Relaxed crystal structures

Os2FeGe (Fm-3m), relaxed in r2SCAN:
{"group": "Fm-3m", "cell": {"a": 6}, "sites": [["Fe", "4a", 0, 0, 0], ["Ge", "4b", 0.5, 0.5, 0.5], ["Os", "8c", 0.25, 0.25, 0.25]]}

Cr3GeTe3 (P63/m), relaxed in r2SCAN:
{"group": "P6_3/m", "cell": {"a": 9.992, "c": 4.032}, "sites": [["Cr", "6h", 0.5016, 0.1596, 0.25], ["Te", "6h", 0.3448, 0.3241, 0.25], ["Ge", "2c", "1/3", "2/3", 0.25]]}

Fe2Ru4AlGe (R-3m), relaxed in r2SCAN:
{"group": "R-3m", "cell": {"a": 4.207, "c": 20.599}, "sites": [["Ge", "3a", 0, 0, 0], ["Al", "3b", 0, 0, 0.5], ["Fe", "6c", 0, 0, 0.2483], ["Ru", "6c", 0, 0, 0.1241], ["Ru", "6c", 0, 0, 0.3741]]}

FeGe2As (R3m), relaxed in r2SCAN:
{"group": "R3m", "cell": {"a": 3.977, "c": 19.593}, "sites": [["Fe", "3a", 0, 0, 0], ["Ge", "3a", 0, 0, 0.1257], ["Ge", "3a", 0, 0, 0.5029], ["As", "3a", 0, 0, 0.6286]]}

Fe3Ir8Ge (P-62m), relaxed in r2SCAN:
{"group": "P-62m", "cell": {"a": 4.701, "c": 8.657}, "sites": [["Ge", "1a", 0, 0, 0], ["Ir", "2c", "1/3", "2/3", 0], ["Ir", "6i", 0.3346, 0, 0.2598], ["Fe", "3g", 0.6852, 0, 0.5]]}

Sr4FeCuZn2Ge4 (P3m1), relaxed in r2SCAN:
{"group": "P3m1", "cell": {"a": 4.271, "c": 18.399}, "sites": [["Fe", "1b", "1/3", "2/3", 0], ["Ge", "1c", "2/3", "1/3", -0.0012], ["Sr", "1a", 0, 0, 0.1288], ["Cu", "1c", "2/3", "1/3", 0.2495], ["Ge", "1b", "1/3", "2/3", 0.2508], ["Sr", "1a", 0, 0, 0.3693], ["Zn", "1b", "1/3", "2/3", 0.496], ["Ge", "1c", "2/3", "1/3", 0.4998], ["Sr", "1a", 0, 0, 0.622], ["Zn", "1c", "2/3", "1/3", 0.7474], ["Ge", "1b", "1/3", "2/3", 0.7467], ["Sr", "1a", 0, 0, 0.8748]]}

Sr4FeCu2ZnGe4 (P3m1), relaxed in r2SCAN:
{"group": "P3m1", "cell": {"a": 4.227, "c": 18.584}, "sites": [["Fe", "1b", "1/3", "2/3", 0], ["Ge", "1c", "2/3", "1/3", -0.0012], ["Sr", "1a", 0, 0, 0.1303], ["Cu", "1c", "2/3", "1/3", 0.2516], ["Ge", "1b", "1/3", "2/3", 0.2505], ["Sr", "1a", 0, 0, 0.3748], ["Cu", "1b", "1/3", "2/3", 0.4971], ["Ge", "1c", "2/3", "1/3", 0.4993], ["Sr", "1a", 0, 0, 0.6178], ["Zn", "1c", "2/3", "1/3", 0.7452], ["Ge", "1b", "1/3", "2/3", 0.7477], ["Sr", "1a", 0, 0, 0.8728]]}
